Relaxed structures from a DFT study of CH2 adsorbed on Mo(110) precovered with 5.3 CH3 per nm²

They can include metastable forms and reference structures, such as a clean host or a free molecule. Learned potentials proposed many of the starting structures, and made any amorphous part.

A slab (C7H20Mo64), relaxed in rev-vdW-DF2 with the first 32 atoms held:
91
Lattice="10.9074 0 0 -3.6358 10.2836 0 0 0 22.5" pbc="T T F"
Mo 0 0 6
Mo 2.727 0 6
Mo 5.454 0 6
Mo 8.181 0 6
Mo -0.909 2.571 6
Mo 1.818 2.571 6
Mo 4.545 2.571 6
Mo 7.272 2.571 6
Mo -1.818 5.142 6
Mo 0.909 5.142 6
Mo 3.636 5.142 6
Mo 6.363 5.142 6
Mo -2.727 7.713 6
Mo 0 7.713 6
Mo 2.727 7.713 6
Mo 5.454 7.713 6
Mo 0.909 1.285 8.226
Mo 3.636 1.285 8.226
Mo 6.363 1.285 8.226
Mo 9.089 1.285 8.226
Mo 0 3.856 8.226
Mo 2.727 3.856 8.226
Mo 5.454 3.856 8.226
Mo 8.181 3.856 8.226
Mo -0.909 6.427 8.226
Mo 1.818 6.427 8.226
Mo 4.545 6.427 8.226
Mo 7.272 6.427 8.226
Mo -1.818 8.998 8.226
Mo 0.909 8.998 8.226
Mo 3.636 8.998 8.226
Mo 6.363 8.998 8.226
Mo 4.539 2.553 10.442
Mo 6.375 5.164 10.434
Mo -0.916 10.253 10.441
Mo 1.816 10.281 10.447
Mo 8.175 0.006 10.502
Mo 10.892 0.016 10.476
Mo 1.815 2.55 10.456
Mo 7.28 2.531 10.467
Mo -0.897 2.577 10.453
Mo -1.799 5.134 10.46
Mo 3.643 5.126 10.471
Mo 0.926 5.152 10.467
Mo -2.714 7.714 10.487
Mo 0.008 7.706 10.458
Mo 2.74 7.711 10.489
Mo 5.454 7.719 10.461
Mo 0.959 1.256 12.616
Mo 3.631 1.288 12.592
Mo 0.026 3.799 12.613
Mo 5.505 3.86 12.567
Mo 8.197 3.907 12.594
Mo 1.822 6.377 12.609
Mo 7.272 6.412 12.603
Mo 0.906 8.942 12.619
Mo 6.366 8.933 12.636
Mo -1.867 9.023 12.627
Mo 3.569 8.993 12.601
Mo 6.373 1.299 12.713
Mo 2.779 3.852 12.669
Mo -0.872 6.393 12.71
Mo 4.599 6.407 12.695
Mo 9.014 1.35 12.76
C 4.571 2.578 14.064
C -0.063 2.229 14.4
C 2.848 5.47 14.43
C 8.346 5.477 14.392
C -0.563 8.297 14.381
C 4.852 8.259 14.37
H 5.18 3.441 14.521
C 7.741 1.306 14.695
H 0.053 3.304 14.736
H 8.161 4.421 14.738
H 0.38 8.825 14.721
H 5.782 8.801 14.725
H 6.661 0.999 14.82
H 0.823 1.693 14.838
H 2.618 4.441 14.817
H -1.596 5.747 14.876
H 3.825 5.72 14.895
H 2.078 6.128 14.904
H 7.553 6.083 14.898
H -0.51 7.318 14.901
H 4.94 7.264 14.858
H 3.999 8.768 14.882
H -1.395 8.866 14.872
H 9.966 1.857 14.952
H 4.211 2.09 14.989
H 8.27 0.509 15.242
H 7.831 2.244 15.267

A slab (C7H20Mo64), relaxed in rev-vdW-DF2 with the first 32 atoms held:
91
Lattice="10.9074 0 0 -3.6358 10.2836 0 0 0 22.5" pbc="T T F"
Mo 0 0 6
Mo 2.727 0 6
Mo 5.454 0 6
Mo 8.181 0 6
Mo -0.909 2.571 6
Mo 1.818 2.571 6
Mo 4.545 2.571 6
Mo 7.272 2.571 6
Mo -1.818 5.142 6
Mo 0.909 5.142 6
Mo 3.636 5.142 6
Mo 6.363 5.142 6
Mo -2.727 7.713 6
Mo 0 7.713 6
Mo 2.727 7.713 6
Mo 5.454 7.713 6
Mo 0.909 1.285 8.226
Mo 3.636 1.285 8.226
Mo 6.363 1.285 8.226
Mo 9.089 1.285 8.226
Mo 0 3.856 8.226
Mo 2.727 3.856 8.226
Mo 5.454 3.856 8.226
Mo 8.181 3.856 8.226
Mo -0.909 6.427 8.226
Mo 1.818 6.427 8.226
Mo 4.545 6.427 8.226
Mo 7.272 6.427 8.226
Mo -1.818 8.998 8.226
Mo 0.909 8.998 8.226
Mo 3.636 8.998 8.226
Mo 6.363 8.998 8.226
Mo 10.896 0.007 10.44
Mo 6.381 5.174 10.429
Mo -0.919 10.262 10.409
Mo 5.447 0.029 10.477
Mo 8.157 0.002 10.474
Mo 1.817 2.576 10.507
Mo 4.553 2.588 10.458
Mo 7.273 2.59 10.481
Mo 9.985 2.562 10.463
Mo -1.793 5.118 10.485
Mo 0.918 5.12 10.502
Mo 3.649 5.133 10.452
Mo -0.006 7.7 10.454
Mo 2.721 7.689 10.457
Mo 5.439 7.726 10.465
Mo 8.17 7.683 10.451
Mo 0.901 1.251 12.611
Mo 9.149 1.307 12.611
Mo 5.463 3.872 12.597
Mo 8.14 3.884 12.621
Mo 1.899 6.429 12.602
Mo 7.328 6.418 12.626
Mo -0.903 6.493 12.641
Mo 4.563 6.496 12.62
Mo 0.877 8.925 12.58
Mo -1.835 9.033 12.579
Mo 6.335 8.995 12.621
Mo 3.612 9.075 12.64
Mo 3.591 1.166 12.665
Mo 6.282 1.204 12.734
Mo 2.754 3.829 12.716
Mo 0.1 3.817 12.78
C 4.421 2.615 14.055
H 5.57 2.818 14.287
C 0.687 7.297 14.35
C 2.002 0.317 14.392
C 9.2 2.937 14.39
C 6.109 7.284 14.352
C 6.822 0.038 14.648
H 9.165 1.866 14.74
C 1.386 3.922 14.701
H -0.283 6.878 14.749
H 5.123 6.882 14.731
H 6.148 8.344 14.738
H 0.697 8.367 14.708
H -1.74 9.516 14.701
H 2.988 0.631 14.809
H 2.46 4.253 14.808
H 3.542 9.248 14.762
H -0.835 3.358 14.922
H 8.306 3.433 14.854
H 6.886 6.734 14.937
H 1.492 6.802 14.939
H 1.219 0.847 14.98
H 4.052 2.542 15.093
H 5.867 0.052 15.201
H 7.57 0.611 15.219
H 0.85 4.735 15.218
H 1.307 3.007 15.31

A slab (C7H20Mo64), relaxed in rev-vdW-DF2 with the first 32 atoms held:
91
Lattice="10.9074 0 0 -3.6358 10.2836 0 0 0 22.5" pbc="T T F"
Mo 0 0 6
Mo 2.727 0 6
Mo 5.454 0 6
Mo 8.181 0 6
Mo -0.909 2.571 6
Mo 1.818 2.571 6
Mo 4.545 2.571 6
Mo 7.272 2.571 6
Mo -1.818 5.142 6
Mo 0.909 5.142 6
Mo 3.636 5.142 6
Mo 6.363 5.142 6
Mo -2.727 7.713 6
Mo 0 7.713 6
Mo 2.727 7.713 6
Mo 5.454 7.713 6
Mo 0.909 1.285 8.226
Mo 3.636 1.285 8.226
Mo 6.363 1.285 8.226
Mo 9.089 1.285 8.226
Mo 0 3.856 8.226
Mo 2.727 3.856 8.226
Mo 5.454 3.856 8.226
Mo 8.181 3.856 8.226
Mo -0.909 6.427 8.226
Mo 1.818 6.427 8.226
Mo 4.545 6.427 8.226
Mo 7.272 6.427 8.226
Mo -1.818 8.998 8.226
Mo 0.909 8.998 8.226
Mo 3.636 8.998 8.226
Mo 6.363 8.998 8.226
Mo 10.897 0.007 10.44
Mo 6.381 5.174 10.429
Mo -0.919 10.262 10.41
Mo 5.447 0.029 10.477
Mo 8.157 0.002 10.474
Mo 1.817 2.576 10.507
Mo 4.553 2.587 10.458
Mo 7.273 2.59 10.482
Mo 9.985 2.562 10.463
Mo -1.793 5.118 10.485
Mo 0.919 5.12 10.501
Mo 3.649 5.133 10.452
Mo -0.006 7.7 10.454
Mo 2.721 7.689 10.457
Mo 5.439 7.726 10.465
Mo 8.17 7.683 10.451
Mo 0.901 1.25 12.611
Mo 9.149 1.307 12.611
Mo 5.463 3.872 12.597
Mo 8.14 3.885 12.622
Mo 1.899 6.428 12.602
Mo 7.328 6.418 12.626
Mo -0.903 6.493 12.642
Mo 4.564 6.496 12.621
Mo 0.877 8.924 12.581
Mo -1.835 9.033 12.579
Mo 6.335 8.995 12.62
Mo 3.611 9.074 12.639
Mo 3.591 1.165 12.665
Mo 6.282 1.204 12.734
Mo 2.754 3.828 12.716
Mo 0.101 3.816 12.78
C 4.428 2.61 14.054
H 5.58 2.809 14.281
C 2 0.316 14.393
C 9.201 2.936 14.39
C 0.687 7.296 14.35
C 6.11 7.284 14.352
C 6.821 0.037 14.648
H 9.165 1.865 14.74
C 1.387 3.92 14.701
H -0.283 6.875 14.749
H 5.125 6.881 14.731
H 6.148 8.345 14.738
H 0.698 8.365 14.709
H -1.741 9.516 14.7
H 2.986 0.63 14.812
H 2.462 4.25 14.806
H 3.547 9.249 14.762
H -0.834 3.357 14.921
H 8.307 3.433 14.853
H 6.889 6.737 14.937
H 1.493 6.799 14.939
H 1.217 0.845 14.979
H 4.063 2.537 15.093
H 5.866 0.046 15.201
H 7.566 0.614 15.219
H 0.853 4.733 15.219
H 1.308 3.005 15.309

A slab (C7H20Mo64), relaxed in rev-vdW-DF2 with the first 32 atoms held:
91
Lattice="10.9074 0 0 -3.6358 10.2836 0 0 0 22.5" pbc="T T F"
Mo 0 0 6
Mo 2.727 0 6
Mo 5.454 0 6
Mo 8.181 0 6
Mo -0.909 2.571 6
Mo 1.818 2.571 6
Mo 4.545 2.571 6
Mo 7.272 2.571 6
Mo -1.818 5.142 6
Mo 0.909 5.142 6
Mo 3.636 5.142 6
Mo 6.363 5.142 6
Mo -2.727 7.713 6
Mo 0 7.713 6
Mo 2.727 7.713 6
Mo 5.454 7.713 6
Mo 0.909 1.285 8.226
Mo 3.636 1.285 8.226
Mo 6.363 1.285 8.226
Mo 9.089 1.285 8.226
Mo 0 3.856 8.226
Mo 2.727 3.856 8.226
Mo 5.454 3.856 8.226
Mo 8.181 3.856 8.226
Mo -0.909 6.427 8.226
Mo 1.818 6.427 8.226
Mo 4.545 6.427 8.226
Mo 7.272 6.427 8.226
Mo -1.818 8.998 8.226
Mo 0.909 8.998 8.226
Mo 3.636 8.998 8.226
Mo 6.363 8.998 8.226
Mo 4.536 2.551 10.449
Mo 6.377 5.159 10.417
Mo -0.918 10.256 10.444
Mo 5.444 0.002 10.454
Mo 8.173 0.009 10.504
Mo 10.886 0.015 10.479
Mo 1.816 2.545 10.461
Mo 7.274 2.533 10.474
Mo -0.899 2.575 10.453
Mo -1.801 5.134 10.45
Mo 3.631 5.126 10.466
Mo 0.927 5.151 10.479
Mo -2.713 7.716 10.487
Mo 0.017 7.703 10.465
Mo 2.732 7.727 10.47
Mo 5.454 7.72 10.458
Mo 0.953 1.259 12.624
Mo 3.614 1.309 12.605
Mo -0.003 3.786 12.595
Mo 5.463 3.903 12.572
Mo 8.191 3.902 12.582
Mo 1.817 6.334 12.646
Mo 4.632 6.449 12.594
Mo 7.293 6.413 12.6
Mo 0.909 8.924 12.611
Mo 6.363 8.949 12.645
Mo -1.874 9.025 12.629
Mo 3.564 8.982 12.608
Mo 6.355 1.307 12.715
Mo 2.771 3.897 12.717
Mo -0.905 6.397 12.709
Mo 8.996 1.332 12.772
C 4.596 2.57 14.072
C -0.095 2.211 14.396
C 8.338 5.473 14.399
C 4.775 8.118 14.351
C -0.564 8.286 14.372
H 5.159 3.463 14.528
C 2.349 5.107 14.638
C 7.722 1.249 14.696
H -0.045 3.283 14.74
H 8.156 4.405 14.714
H 4.782 7.053 14.72
H 5.74 8.553 14.748
H 0.379 8.817 14.708
H 6.636 0.962 14.812
H 1.904 6.142 14.778
H 0.803 1.71 14.85
H 9.94 1.795 14.929
H -1.6 5.726 14.883
H 7.552 6.062 14.932
H -0.514 7.313 14.904
H 3.963 8.612 14.935
H -1.397 8.861 14.859
H 4.245 2.076 14.998
H 8.237 0.428 15.223
H 1.669 4.462 15.219
H 3.319 5.156 15.16
H 7.826 2.173 15.289

A slab (C6H18Mo64), relaxed in rev-vdW-DF2 with the first 32 atoms held:
88
Lattice="10.9074 0 0 -3.6358 10.2836 0 0 0 22.5" pbc="T T F"
Mo 0 0 6
Mo 2.727 0 6
Mo 5.454 0 6
Mo 8.181 0 6
Mo -0.909 2.571 6
Mo 1.818 2.571 6
Mo 4.545 2.571 6
Mo 7.272 2.571 6
Mo -1.818 5.142 6
Mo 0.909 5.142 6
Mo 3.636 5.142 6
Mo 6.363 5.142 6
Mo -2.727 7.713 6
Mo 0 7.713 6
Mo 2.727 7.713 6
Mo 5.454 7.713 6
Mo 0.909 1.285 8.226
Mo 3.636 1.285 8.226
Mo 6.363 1.285 8.226
Mo 9.089 1.285 8.226
Mo 0 3.856 8.226
Mo 2.727 3.856 8.226
Mo 5.454 3.856 8.226
Mo 8.181 3.856 8.226
Mo -0.909 6.427 8.226
Mo 1.818 6.427 8.226
Mo 4.545 6.427 8.226
Mo 7.272 6.427 8.226
Mo -1.818 8.998 8.226
Mo 0.909 8.998 8.226
Mo 3.636 8.998 8.226
Mo 6.363 8.998 8.226
Mo 2.734 0.001 10.449
Mo 5.461 0.024 10.449
Mo 3.641 5.145 10.435
Mo 2.726 7.69 10.445
Mo 8.174 7.686 10.449
Mo -0.001 0.015 10.451
Mo 1.81 2.589 10.486
Mo 4.545 2.588 10.458
Mo 7.28 2.567 10.488
Mo 9.986 2.568 10.477
Mo -1.804 5.117 10.477
Mo 0.916 5.133 10.481
Mo 6.354 5.144 10.465
Mo -0.004 7.709 10.455
Mo 5.449 7.718 10.459
Mo 4.55 10.279 10.469
Mo 0.886 1.25 12.609
Mo 3.64 1.195 12.635
Mo 6.292 1.285 12.634
Mo 2.716 3.844 12.641
Mo 5.452 3.844 12.594
Mo 8.127 3.88 12.619
Mo 1.89 6.446 12.596
Mo 7.331 6.418 12.637
Mo -0.892 6.5 12.63
Mo 4.565 6.487 12.625
Mo 0.914 8.946 12.591
Mo -1.832 9.045 12.609
Mo 3.636 9.05 12.606
Mo 6.376 8.956 12.629
Mo 9.131 1.254 12.692
Mo 0.067 3.838 12.759
C 0.683 7.31 14.347
C 7.347 0.278 14.415
C 2.085 0.388 14.367
C 9.263 3.128 14.41
C 6.114 7.269 14.37
H 3.076 0.786 14.738
C 1.461 3.804 14.651
H 2.593 3.867 14.746
H -0.299 6.904 14.735
H 5.12 6.866 14.731
H 6.145 8.331 14.75
H 0.71 8.379 14.711
H 3.532 9.497 14.749
H -1.575 9.594 14.713
H 8.311 3.586 14.806
H 8.296 0.559 14.913
H 6.532 0.864 14.912
H 9.342 2.123 14.881
H -0.838 3.716 14.89
H 1.476 6.8 14.941
H 1.313 0.884 14.992
H 6.879 6.726 14.973
H 1.215 2.906 15.235
H 1.118 4.684 15.22
